Relaxed crystal structures

Ag2SiP2 (I-42d), relaxed in HSE06:
{"group": "I-42d", "cell": {"a": 6.267, "c": 9.616}, "sites": [["Ag", "8c", 0, 0, 0.6515], ["Si", "4a", 0, 0, 0], ["P", "8d", 0.8274, 0.25, 0.125]]}

SmAgZnP2 (P3m1), relaxed in HSE06:
{"group": "P3m1", "cell": {"a": 4.137, "c": 6.743}, "sites": [["Sm", "1a", 0, 0, 0], ["Ag", "1b", "1/3", "2/3", 0.3512], ["Zn", "1c", "2/3", "1/3", 0.6104], ["P", "1b", "1/3", "2/3", 0.7379], ["P", "1c", "2/3", "1/3", 0.2288]]}

SmAgZnP2 (P2/m), relaxed in HSE06:
{"group": "P2/m", "cell": {"a": 7.191, "b": 4.126, "c": 6.713, "beta": 89.83}, "sites": [["Sm", "1a", 0, 0, 0], ["Sm", "1e", 0.5, 0.5, 0], ["Ag", "2m", 0.3373, 0, 0.3616], ["Zn", "2n", 0.8314, 0.5, 0.3712], ["P", "2m", 0.3255, 0, 0.7581], ["P", "2n", 0.845, 0.5, 0.7475]]}

Ag2CuPS4 (Pmn21), relaxed in HSE06:
{"group": "Pmn2_1", "cell": {"a": 7.302, "b": 6.946, "c": 6.408}, "sites": [["Cu", "2a", 0, 0.1412, 0], ["Ag", "4b", 0.2346, 0.3225, 0.4717], ["P", "2a", 0, 0.8279, 0.4887], ["S", "2a", 0, 0.0911, 0.6327], ["S", "2a", 0, 0.8468, 0.17], ["S", "4b", 0.2333, 0.6787, 0.5788]]}
